Relaxed point defects in Co3AlSi5 (Imm2)

Each is one defect in a periodic cell, named by the atoms that it adds and removes. Nearby atoms may have rearranged, and its site needn't be the most stable one. Unless it was free, the lattice is the bulk crystal's, which may come from another functional.

One Co vacancy (Al8Co23Si40), relaxed in r2SCAN:
71
Lattice="7.5748 0 -5.367 -15.1496 0 0 0 11.3906 0" pbc="T T T"
Co -3.863 0.009 -5.333
Co 0 0.009 -5.3
Co 3.863 0.009 -5.333
Si 0 1.941 -4.074
Si -5.676 3.836 -4.051
Si -1.9 3.808 -4.072
Si 1.9 3.808 -4.072
Si 5.677 3.836 -4.051
Al -7.575 5.704 -4.067
Al -3.782 5.704 -4.066
Al 0 5.704 -4.053
Al 3.782 5.704 -4.066
Si -5.676 7.572 -4.05
Si -1.9 7.599 -4.072
Si 1.9 7.599 -4.072
Si 5.677 7.572 -4.05
Si 0 9.467 -4.075
Si -9.496 0.009 -3.993
Si -5.653 0.009 -3.993
Si -1.938 0.009 -4.04
Si 1.939 0.009 -4.04
Si -3.768 1.914 -4.035
Si 3.769 1.914 -4.035
Si -7.575 1.951 -4.042
Si -7.575 9.456 -4.041
Si -3.768 9.495 -4.036
Si 3.769 9.495 -4.036
Co -9.438 1.927 -2.771
Co -5.711 1.927 -2.771
Co -9.438 9.481 -2.771
Co -5.711 9.481 -2.771
Co -1.881 1.935 -2.733
Co 1.882 1.935 -2.733
Co -1.881 9.473 -2.733
Co 1.881 9.473 -2.733
Co -9.477 5.704 -2.623
Co -5.672 5.704 -2.623
Co -1.894 5.704 -2.641
Co 1.895 5.704 -2.641
Si 0 1.992 -1.47
Si 0 9.414 -1.471
Si -11.356 1.881 -1.407
Si -7.575 1.893 -1.369
Si -3.793 1.881 -1.407
Si -9.483 3.771 -1.374
Si -5.666 3.771 -1.374
Si -1.898 3.809 -1.38
Si 1.899 3.809 -1.38
Si -7.575 5.703 -1.356
Si -9.483 7.638 -1.374
Si -5.666 7.638 -1.374
Si -1.898 7.599 -1.38
Si 1.899 7.599 -1.38
Si -11.356 9.527 -1.407
Si -7.575 9.515 -1.368
Si -3.793 9.527 -1.407
Al -9.488 0.009 -1.341
Al -5.661 0.009 -1.341
Al -1.773 0.008 -1.325
Al 1.773 0.008 -1.325
Si -11.363 5.704 -1.334
Si -3.786 5.704 -1.334
Si 0 5.704 -1.324
Co -11.379 3.737 -0.062
Co -3.77 3.737 -0.062
Co 0 3.728 -0.058
Co -7.575 3.773 -0.074
Co -7.575 7.634 -0.075
Co -11.379 7.671 -0.062
Co -3.77 7.671 -0.062
Co 0 7.68 -0.058

One Al vacancy (Al7Co24Si40), relaxed in r2SCAN:
71
Lattice="7.5748 0 -5.367 -15.1496 0 0 0 11.3906 0" pbc="T T T"
Co -7.575 0 -5.277
Co -3.773 0 -5.308
Co 0 0 -5.292
Co 3.773 0 -5.308
Co -7.575 3.915 -5.307
Co -7.575 7.476 -5.307
Si -5.627 3.783 -4.099
Si -1.891 3.814 -4.053
Si 1.891 3.814 -4.053
Si 5.627 3.783 -4.099
Al -3.816 5.695 -4.073
Al 3.816 5.695 -4.073
Si -5.627 7.608 -4.099
Si -1.891 7.577 -4.053
Si 1.891 7.577 -4.053
Si 5.627 7.608 -4.099
Si -5.657 0 -4.01
Si -1.889 0 -3.982
Si 1.889 0 -3.982
Si 5.657 0 -4.01
Si -7.575 1.932 -4.045
Si -3.762 1.932 -4.048
Si 0 1.907 -4.022
Si 3.762 1.932 -4.048
Al 0 5.695 -4.02
Si -7.575 9.459 -4.045
Si -3.762 9.459 -4.048
Si 0 9.484 -4.022
Si 3.762 9.459 -4.048
Co -9.476 1.952 -2.752
Co -5.674 1.952 -2.752
Co -9.249 5.695 -2.805
Co -5.901 5.695 -2.805
Co -9.476 9.438 -2.752
Co -5.674 9.438 -2.752
Co -1.878 1.965 -2.697
Co 1.878 1.965 -2.697
Co -1.878 9.426 -2.697
Co 1.878 9.426 -2.697
Co -1.943 5.695 -2.625
Co 1.943 5.695 -2.625
Al -9.457 0 -1.372
Al -5.693 0 -1.372
Si -11.357 1.873 -1.377
Si -7.575 1.89 -1.383
Si -3.793 1.873 -1.377
Si -9.433 3.81 -1.406
Si -5.716 3.81 -1.406
Si -11.227 5.695 -1.429
Si -3.923 5.695 -1.429
Si 0 5.695 -1.387
Si -9.433 7.58 -1.406
Si -5.716 7.58 -1.406
Si -11.357 9.517 -1.377
Si -7.575 9.5 -1.383
Si -3.793 9.517 -1.377
Al -1.877 0 -1.347
Al 1.877 0 -1.347
Si 0 1.967 -1.297
Si -1.892 3.807 -1.339
Si 1.892 3.807 -1.339
Si -7.575 5.695 -1.276
Si -1.892 7.583 -1.339
Si 1.892 7.583 -1.339
Si 0 9.424 -1.297
Co -11.311 3.768 -0.1
Co -3.839 3.768 -0.1
Co -11.311 7.623 -0.1
Co -3.839 7.623 -0.1
Co -7.575 3.746 -0.044
Co -7.575 7.644 -0.044

One Si vacancy (Al8Co24Si39), relaxed in r2SCAN:
71
Lattice="7.5748 0 -5.367 -15.1496 0 0 0 11.3906 0" pbc="T T T"
Co -3.762 0.042 -5.344
Co 3.762 0.042 -5.344
Co 0 11.387 -5.306
Co -7.575 3.33 -5.061
Co -7.575 0.642 -4.918
Si -1.883 3.807 -4.051
Si 1.883 3.807 -4.051
Si -5.586 3.853 -4.054
Si 5.586 3.853 -4.054
Si 0 9.454 -4.05
Si -7.575 9.566 -4.102
Si -3.861 1.899 -3.998
Si 0 1.898 -4.014
Si 3.861 1.899 -3.998
Al -7.575 5.647 -4.044
Al -3.738 5.696 -4.031
Al 0 5.691 -4.031
Al 3.738 5.696 -4.031
Si -5.655 7.553 -4.041
Si -1.885 7.574 -4.017
Si 1.885 7.574 -4.017
Si 5.655 7.553 -4.041
Si -3.751 9.488 -4.048
Si 3.751 9.488 -4.048
Si -5.61 11.334 -4.046
Si 5.61 11.334 -4.046
Si -1.886 11.382 -4.001
Si 1.886 11.382 -4.001
Co -8.959 1.923 -3.071
Co -6.191 1.923 -3.071
Co -9.455 9.462 -2.781
Co -5.694 9.462 -2.781
Co -1.934 1.943 -2.715
Co 1.934 1.943 -2.715
Co -1.877 9.467 -2.687
Co 1.877 9.467 -2.687
Co -9.47 5.647 -2.628
Co -5.679 5.647 -2.628
Co -1.862 5.639 -2.546
Co 1.862 5.639 -2.546
Si 0 1.92 -1.452
Al -9.445 0.027 -1.416
Al -5.705 0.027 -1.416
Si -11.322 1.881 -1.397
Si -3.828 1.881 -1.397
Si -9.451 3.714 -1.396
Si -5.699 3.714 -1.396
Si -9.461 7.609 -1.378
Si -5.689 7.609 -1.378
Si 0 9.4 -1.413
Si -11.343 9.516 -1.376
Si -7.575 9.497 -1.387
Si -3.807 9.516 -1.376
Al -1.801 0.005 -1.292
Al 1.801 0.005 -1.292
Si -7.575 1.869 -1.275
Si -13.314 3.753 -1.272
Si -1.836 3.753 -1.272
Si -11.346 5.701 -1.314
Si -7.575 5.684 -1.32
Si -3.804 5.701 -1.314
Si -13.235 7.588 -1.343
Si -1.915 7.588 -1.343
Si 0 5.633 -1.249
Co -11.337 3.713 -0.067
Co -3.813 3.713 -0.067
Co -7.575 3.731 -0.047
Co -11.344 7.645 -0.049
Co -7.575 7.628 -0.048
Co -3.806 7.645 -0.049
Co 0 7.632 -0.023
